Relaxed surfaces of AlSnCuS4 (P4122)

Miller indices refer to the conventional cell with roughly a = 7.2 Å, c = 10.2 Å. A slab's termination, or an adsorbate's site, needn't be the most stable one. Unless it was free, the lattice is the bulk crystal's, which may come from another functional.

A (001) slab (16 Al, 16 Cu, 64 S and 16 Sn atoms), relaxed in r2SCAN with the first 58 atoms held:
112
Lattice="7.2136 0 0 0 14.4271 0 0 0 34.6738" pbc="T T F"
Cu 1.811 5.402 12.238
Cu 1.811 12.616 12.238
S 7.185 1.717 13.394
S 7.185 8.93 13.394
Al 5.491 0 13.513
S 3.731 1.721 13.529
Sn 5.497 3.607 13.513
S 3.731 5.492 13.498
Al 5.491 7.214 13.513
S 3.731 8.935 13.529
Sn 5.497 10.82 13.513
S 3.731 12.706 13.498
S 7.185 5.497 13.632
S 7.185 12.71 13.632
Cu 1.811 1.811 14.788
Cu 1.811 9.025 14.788
S 5.497 7.185 15.943
S 5.497 14.398 15.943
S 1.721 3.731 16.047
S 1.721 10.945 16.047
S 5.492 3.731 16.078
Al 0 5.491 16.062
Sn 3.607 5.497 16.062
S 5.492 10.945 16.078
Al 0 12.704 16.062
Sn 3.607 12.71 16.062
S 1.717 7.185 16.182
S 1.717 14.398 16.182
Cu 5.402 1.811 17.337
Cu 5.402 9.025 17.337
S 0.029 5.497 18.492
S 0.029 12.71 18.492
Al 1.723 0 18.611
S 3.482 1.721 18.596
Sn 1.717 3.607 18.611
S 3.482 5.492 18.627
Al 1.723 7.214 18.611
S 3.482 8.935 18.596
Sn 1.717 10.82 18.611
S 3.482 12.706 18.627
S 0.029 1.717 18.731
S 0.029 8.93 18.731
Cu 5.402 5.402 19.886
Cu 5.402 12.616 19.886
S 1.717 0.029 21.041
S 1.717 7.242 21.041
S 5.492 3.482 21.145
S 5.492 10.696 21.145
Al 0 1.723 21.161
Sn 3.607 1.717 21.161
S 1.721 3.482 21.176
Al 0 8.936 21.161
Sn 3.607 8.93 21.161
S 1.721 10.696 21.176
S 5.497 0.029 21.28
S 5.497 7.242 21.28
Cu 1.811 5.402 22.435
Cu 1.811 12.616 22.435
Cu 5.382 8.915 8.036
S 0.067 5.481 8.149
S 3.451 5.463 8.215
S 0.059 12.792 8.152
S 3.465 12.788 8.217
S 3.303 8.919 8.317
S 3.412 1.721 8.359
S 0.077 1.732 8.514
S 0.222 8.931 8.488
Sn 1.728 3.666 8.59
Sn 1.749 11.099 8.588
Al 1.753 6.958 8.661
Al 1.733 14.416 8.664
Cu 5.381 5.419 9.561
Cu 5.382 12.647 9.569
Sn 3.651 1.727 10.914
Al 7.206 1.734 10.919
S 5.5 3.515 10.926
S 5.492 10.717 10.898
S 1.73 0.048 10.971
S 5.5 7.234 11.035
S 1.716 7.251 10.95
Sn 3.627 8.936 10.958
Al 7.202 8.944 10.957
S 1.721 10.698 11.042
S 5.507 0.017 11.055
S 1.735 3.477 11.066
S 7.198 1.713 23.642
S 3.73 5.485 23.614
S 7.189 8.922 23.616
S 3.734 12.703 23.623
Al 5.488 0.001 23.723
Sn 5.494 3.591 23.726
S 7.175 5.496 23.71
Al 5.475 7.229 23.749
S 3.692 8.93 23.747
Sn 5.483 10.776 23.748
S 7.169 12.699 23.714
S 3.72 1.719 23.78
Cu 1.797 1.835 25.146
Cu 1.777 9.043 25.072
Al 0.131 5.536 26.012
Al 0.133 12.615 26.014
Sn 3.437 5.574 26.081
Sn 3.433 12.591 26.087
S 5.474 7.104 26.153
S 5.509 14.219 26.206
S 5.479 11.025 26.302
S 1.72 3.816 26.45
S 5.524 3.917 26.377
S 1.664 7.204 26.529
S 1.672 10.916 26.465
S 1.704 14.307 26.515
Cu 5.594 1.842 26.639

A (110) slab (12 Al, 12 Cu, 48 S and 12 Sn atoms), relaxed in r2SCAN:
84
Lattice="10.1969 0 0 0 10.2015 0 0 0 29.5823" pbc="T T F"
Cu 1.244 7.642 8.041
S 0.03 1.436 8.193
S 2.353 3.903 8.174
S 5.244 6.398 8.171
S 7.71 8.721 8.197
S 9.969 6.165 8.292
S 7.809 3.976 8.363
S 5.038 1.205 8.531
S 2.688 9.08 8.505
Al 0.032 3.729 8.621
Al 7.532 6.394 8.622
Sn 2.466 1.502 8.658
Sn 5.308 8.831 8.659
Cu 3.81 5.146 9.555
Cu 8.967 10.191 9.56
Sn 7.605 3.733 10.846
S 5.048 3.7 10.948
S 0.004 3.849 10.946
S 7.627 6.342 10.947
Sn 10.193 6.428 10.918
Al 5.098 1.233 10.971
S 7.537 1.21 10.993
S 2.567 6.519 10.955
S 0.12 8.966 11.005
Al 2.552 8.979 11.009
S 2.659 1.195 11.096
S 4.984 9.008 11.096
Cu 1.279 2.556 12.33
Cu 6.368 7.653 12.326
S 5.219 1.242 13.412
Al 7.647 1.222 13.43
Al 0.002 8.988 13.446
S 2.428 8.964 13.429
S 10.069 1.186 13.487
S 7.652 3.672 13.46
S 10.187 6.526 13.495
S 7.777 9.017 13.484
Sn 5.096 3.763 13.556
Sn 2.554 6.434 13.568
S 2.538 3.861 13.684
S 5.11 6.34 13.678
Cu 3.819 0.018 14.801
Cu 8.917 5.082 14.781
S 7.636 1.239 15.898
S 0.012 8.962 15.905
Sn 10.195 1.338 16.027
Sn 7.653 8.868 16.015
S 2.553 1.429 16.123
S 4.971 3.915 16.095
S 2.679 6.285 16.099
Al 5.1 6.315 16.137
S 5.089 8.777 16.087
S 0.12 3.859 16.17
Al 2.548 3.879 16.153
S 7.527 6.338 16.153
Cu 6.377 2.545 17.253
Cu 1.27 7.65 17.256
S 7.757 3.905 18.486
S 10.082 6.294 18.487
S 5.102 1.252 18.636
S 10.147 1.401 18.634
Al 0 3.867 18.611
S 2.439 3.891 18.589
S 5.218 6.336 18.578
Al 7.65 6.323 18.574
S 7.666 8.783 18.628
S 2.528 8.96 18.635
Sn 2.507 1.368 18.737
Sn 5.095 8.874 18.664
Cu 3.869 5.112 20.022
Cu 8.908 10.156 20.027
Sn 7.564 3.598 20.924
Sn 0.209 6.472 20.924
Al 5.13 1.372 20.962
Al 2.433 8.908 20.961
S 10.137 3.895 21.052
S 7.787 6.222 21.077
S 2.711 1.125 21.22
S 4.871 9.137 21.29
S 7.451 1.198 21.409
S 5.129 3.665 21.389
S 2.612 6.582 21.385
S 0.146 8.905 21.411
Cu 6.342 7.66 21.541

A (001) slab (8 Al, 8 Cu, 32 S and 8 Sn atoms), relaxed in r2SCAN with the first 28 atoms held:
56
Lattice="7.2136 0 0 0 7.2136 0 0 0 33.5184" pbc="T T F"
Cu 1.811 1.811 12.238
S 5.497 7.185 13.394
S 1.721 3.731 13.498
S 5.492 3.731 13.529
Al 0 5.491 13.513
Sn 3.607 5.497 13.513
S 1.717 7.185 13.632
Cu 5.402 1.811 14.788
S 0.029 5.497 15.943
S 3.482 1.721 16.047
Al 1.723 0 16.062
Sn 1.717 3.607 16.062
S 3.482 5.492 16.078
S 0.029 1.717 16.182
Cu 5.402 5.402 17.337
S 1.717 0.029 18.492
Al 0 1.723 18.611
Sn 3.607 1.717 18.611
S 1.721 3.482 18.627
S 5.492 3.482 18.596
S 5.497 0.029 18.731
Cu 1.811 5.402 19.886
S 7.185 1.717 21.041
S 3.731 5.492 21.145
Al 5.491 0 21.161
S 3.731 1.721 21.176
Sn 5.497 3.607 21.161
S 7.185 5.497 21.28
Cu 5.78 5.38 8.024
S 1.648 0.047 8.118
S 1.668 3.499 8.196
S 5.569 3.313 8.287
S 5.541 0.199 8.486
Sn 3.395 1.751 8.51
Al 0.18 1.76 8.659
Cu 1.746 5.402 9.567
S 3.707 5.496 10.885
S 3.72 1.718 11.005
S 7.174 1.723 10.954
Sn 5.476 3.625 10.97
S 7.183 5.503 11.049
Al 5.475 7.209 10.97
Cu 1.817 1.826 22.369
S 1.737 3.743 23.58
S 5.504 7.201 23.615
S 5.496 3.704 23.742
S 1.731 7.177 23.671
Sn 3.644 5.495 23.774
Al 7.212 5.486 23.763
Cu 5.358 1.785 25.17
Al 1.729 0.062 25.982
Sn 1.723 3.519 26.054
S 0.089 5.486 26.143
S 3.405 5.5 26.295
S 3.407 1.707 26.436
S 0.081 1.693 26.471

A (211) slab (16 Al, 16 Cu, 64 S and 16 Sn atoms), relaxed in r2SCAN with the first 43 atoms held:
112
Lattice="12.4905 0 0 -4.1584 13.8114 0 0 0 26.5886" pbc="T T F"
S 10.492 2.235 11.513
S 9.403 5.651 11.486
S 4.276 2.115 11.582
S 2.142 9.241 11.644
S 8.248 9.228 11.657
S 7.336 12.423 11.68
S 1.191 12.574 11.655
S 3.063 5.667 11.768
Cu 2.076 1.569 12.026
Cu 0.006 8.478 12.006
Al 6.243 0.901 12.332
Sn 5.154 4.336 12.437
Sn -0.991 4.456 12.364
Al -3.167 11.245 12.435
Al 3.171 11.358 12.366
Sn 4.164 7.894 12.474
Cu 10.411 0.325 12.788
Cu 8.323 7.211 12.782
S 7.25 3.011 13.103
S 5.158 10.15 13.072
S -2.164 13.377 13.148
S 4.052 13.492 13.072
S 1.1 3.255 13.245
S -1.187 10.06 13.195
S 6.186 6.542 13.297
S 0.081 6.56 13.291
Sn 0.002 12.198 13.865
Al 2.081 5.38 14.007
S 5.237 0.629 14.562
S 2.167 11.024 14.589
S 4.082 4.206 14.733
S 10.467 4.219 14.72
S 9.515 7.552 14.731
S 8.442 10.904 14.657
S 11.387 0.645 14.844
S 3.17 7.401 14.756
Cu 8.33 3.456 15.082
Cu 6.242 10.359 15.102
Al -0.995 6.336 15.442
Al -2.081 9.69 15.408
Sn 3.175 13.246 15.439
Al 5.157 6.224 15.511
Sn -3.171 13.125 15.513
S 0.389 2.504 7.035
Sn 0.127 8.56 7.544
Al 2.178 2.026 8.237
S 4.008 0.603 8.301
S 2.28 7.357 8.265
S 1.174 10.797 8.271
S 10.54 0.458 8.423
S 8.637 7.169 8.356
S 3.413 3.875 8.503
S 9.62 3.856 8.497
S 7.284 10.671 8.638
Al 11.614 2.576 8.939
Sn 2.963 9.467 9.318
Al 4.9 2.407 9.388
Al 10.36 5.92 9.426
Sn 9.275 9.299 9.438
Sn 8.176 12.952 9.439
Cu 6.74 6.696 9.47
Cu 4.555 13.65 9.46
Cu -0.022 12.404 9.566
Cu 2.146 5.48 9.665
S -0.065 4.764 9.935
S -1.017 8.066 9.929
S 7.09 1.281 10.037
S -2.141 11.604 10.039
S 0.956 1.352 10.094
S 6.255 4.585 10.056
S 5.273 8.294 10.137
S 4.26 11.543 10.184
Sn 8.388 3.358 10.69
Al 6.245 10.382 10.862
Sn -0.017 2.849 15.544
Cu 2.179 9.143 15.947
Cu 4.361 2.241 15.959
S 0.991 5.135 16.138
S 7.171 5.058 16.177
S 6.189 8.349 16.157
S -0.108 8.481 16.173
S -1.067 11.841 16.21
S 2.097 1.541 16.272
S 8.471 1.542 16.289
S 5.284 12.043 16.259
Sn 8.358 7.152 16.988
Al 10.411 0.357 17.151
S 10.51 5.981 17.681
S 9.405 9.4 17.659
S 4.284 5.845 17.772
S 8.217 12.99 17.821
S 2.101 13.057 17.839
S 11.568 2.313 17.89
S 5.333 2.526 18.01
Cu -0.17 12.996 17.986
Cu 2.196 5.07 18.051
S 3.003 9.415 18.073
Al 7.381 1.488 18.334
Al 6.428 4.528 18.302
Al 1.298 1.215 18.43
Sn 5.199 8.182 18.416
Cu 7.873 10.854 18.406
Cu 10.087 3.919 18.453
Sn 4.22 11.62 18.459
Sn -0.9 8.217 18.604
S 9.176 0.059 19.236
S 7.115 6.717 19.242
S 2.24 3.171 19.445
S 8.13 3.403 19.386
S 6.069 10.27 19.542
S -1.46 13.741 19.566
S 0.819 4.607 19.739

A (211) slab (16 Al, 16 Cu, 64 S and 16 Sn atoms), relaxed in r2SCAN with the first 43 atoms held:
112
Lattice="12.4905 0 0 -4.1584 13.8114 0 0 0 26.5886" pbc="T T F"
S 10.492 2.235 11.513
S 9.403 5.651 11.486
S 4.276 2.115 11.582
S 2.142 9.241 11.644
S 8.248 9.228 11.657
S 7.336 12.423 11.68
S 1.191 12.574 11.655
S 3.063 5.667 11.768
Cu 2.076 1.569 12.026
Cu 0.006 8.478 12.006
Al 6.243 0.901 12.332
Sn 5.154 4.336 12.437
Sn -0.991 4.456 12.364
Al -3.167 11.245 12.435
Al 3.171 11.358 12.366
Sn 4.164 7.894 12.474
Cu 10.411 0.325 12.788
Cu 8.323 7.211 12.782
S 7.25 3.011 13.103
S 5.158 10.15 13.072
S -2.164 13.377 13.148
S 4.052 13.492 13.072
S 1.1 3.255 13.245
S -1.187 10.06 13.195
S 6.186 6.542 13.297
S 0.081 6.56 13.291
Sn 0.002 12.198 13.865
Al 2.081 5.38 14.007
S 5.237 0.629 14.562
S 2.167 11.024 14.589
S 4.082 4.206 14.733
S 10.467 4.219 14.72
S 9.515 7.552 14.731
S 8.442 10.904 14.657
S 11.387 0.645 14.844
S 3.17 7.401 14.756
Cu 8.33 3.456 15.082
Cu 6.242 10.359 15.102
Al -0.995 6.336 15.442
Al -2.081 9.69 15.408
Sn 3.175 13.246 15.439
Al 5.157 6.224 15.511
Sn -3.171 13.125 15.513
S 0.379 2.499 7.042
Sn 0.126 8.556 7.543
Al 2.173 2.021 8.24
S 4.005 0.6 8.304
S 2.281 7.354 8.263
S 1.173 10.793 8.272
S 10.537 0.457 8.425
S 8.637 7.167 8.356
S 3.408 3.871 8.5
S 9.618 3.855 8.5
S 7.285 10.67 8.638
Al 11.608 2.574 8.955
Sn 2.963 9.463 9.318
Al 4.898 2.406 9.388
Al 10.359 5.919 9.426
Sn 9.275 9.297 9.439
Sn 8.175 12.949 9.438
Cu 6.739 6.695 9.468
Cu 4.55 13.649 9.459
Cu -0.02 12.4 9.566
Cu 2.146 5.477 9.664
S -0.065 4.762 9.934
S -1.017 8.065 9.929
S 7.089 1.282 10.036
S -2.141 11.603 10.038
S 0.954 1.347 10.097
S 6.253 4.584 10.054
S 5.273 8.294 10.136
S 4.26 11.541 10.182
Sn 8.385 3.359 10.692
Al 6.245 10.381 10.863
Sn -0.016 2.849 15.547
Cu 2.176 9.143 15.945
Cu 4.356 2.239 15.972
S 0.993 5.132 16.131
S 7.17 5.059 16.176
S 6.188 8.348 16.157
S -0.107 8.481 16.171
S -1.064 11.835 16.2
S 2.095 1.547 16.286
S 8.472 1.541 16.285
S 5.285 12.042 16.258
Sn 8.357 7.154 16.989
Al 10.411 0.352 17.151
S 10.512 5.989 17.68
S 9.406 9.401 17.658
S 4.276 5.848 17.774
S 8.219 12.991 17.824
S 2.102 13.056 17.833
S 11.562 2.306 17.887
S 5.339 2.529 18.021
Cu -0.164 12.98 17.967
Cu 2.183 5.094 18.057
S 2.998 9.416 18.071
Al 7.385 1.493 18.333
Al 6.437 4.528 18.304
Sn 5.194 8.177 18.416
Cu 7.871 10.855 18.403
Al 1.308 1.23 18.454
Cu 10.114 3.929 18.468
Sn 4.217 11.617 18.458
Sn -0.893 8.221 18.604
S 9.174 0.057 19.235
S 7.115 6.714 19.241
S 8.147 3.406 19.38
S 2.157 3.202 19.508
S 6.068 10.267 19.538
S -1.439 13.73 19.549
S 0.739 4.671 19.683

A (111) slab (12 Al, 12 Cu, 48 S and 12 Sn atoms), relaxed in r2SCAN with the first 34 atoms held:
84
Lattice="10.2015 0 0 5.1008 11.4015 0 0 0 28.1577" pbc="T T F"
S 3.856 2.898 11.702
S 6.335 8.477 11.713
Sn 6.437 2.874 11.785
S 8.967 2.703 11.859
Sn 8.865 8.52 11.894
S 11.447 8.468 11.963
Cu 2.562 1.136 12.41
Sn 3.764 5.154 12.925
S 6.346 5.205 12.856
Sn 11.538 10.799 13.035
S 14.068 10.97 12.96
S 11.436 5.196 13.106
S 8.956 10.775 13.117
Cu 5.101 9.111 13.56
S 6.522 1.732 14.1
Al 8.983 1.731 14.069
S 1.194 1.83 14.137
S 3.68 7.406 14.154
Al 11.42 7.38 14.171
S 9.008 7.494 14.21
Cu 7.64 5.696 14.69
S 9.008 3.897 15.171
S 3.68 3.985 15.227
Al 11.42 4.011 15.21
S 11.395 9.561 15.244
S 6.522 9.659 15.281
Al 8.983 9.66 15.312
Cu 5.101 2.28 15.821
Sn 1.336 0.592 16.346
S 8.956 0.616 16.264
S 11.436 6.195 16.275
S 3.866 0.421 16.421
Sn 3.764 6.238 16.456
S 6.346 6.186 16.525
S 8.971 5.263 7.064
Sn 11.537 5.297 7.109
S 6.403 10.738 7.428
S 3.791 1.993 8.242
S 11.365 7.6 8.203
Cu 8.182 3.673 8.411
S 9 1.64 8.5
Sn 8.926 7.273 8.531
S 6.424 7.457 8.501
Sn 1.327 1.49 8.568
Cu 4.659 0.31 9.441
S 11.632 4.022 9.43
S 6.268 4.126 9.549
Al 6.274 9.65 9.482
Al 3.784 3.847 9.629
S 8.768 9.692 9.603
S 14.131 9.759 9.663
Cu 12.718 8.058 10.027
S 3.885 6.144 10.506
Al 8.999 0.51 10.624
Al 6.3 6.334 10.597
S 6.482 0.56 10.71
S 1.191 0.405 10.764
S 8.794 6.205 10.766
Cu 10.28 4.483 11.226
Cu 12.658 10.36 17.034
S 11.458 2.902 17.42
Sn 8.847 2.849 17.508
S 6.303 2.967 17.603
Sn 6.461 8.501 17.608
S 8.981 8.737 17.592
Cu 9.854 6.706 17.741
S 3.84 8.532 17.678
Al 9.191 11.015 18.556
S 3.894 4.967 18.732
S 6.536 10.83 18.672
Cu 3.009 2.909 18.795
S 8.791 5.078 18.789
Al 6.381 5.078 18.875
S 11.424 10.865 18.889
Al 6.222 1.69 19.552
S 8.734 1.623 19.776
S 6.328 7.252 19.835
Al 4.136 7.955 19.94
S 3.964 1.352 20.02
Cu 14.907 11.032 19.959
S 2.878 6.074 20.147
S 6.323 3.741 20.848
Sn 8.837 3.849 21.161
S 14.087 9.585 21.338
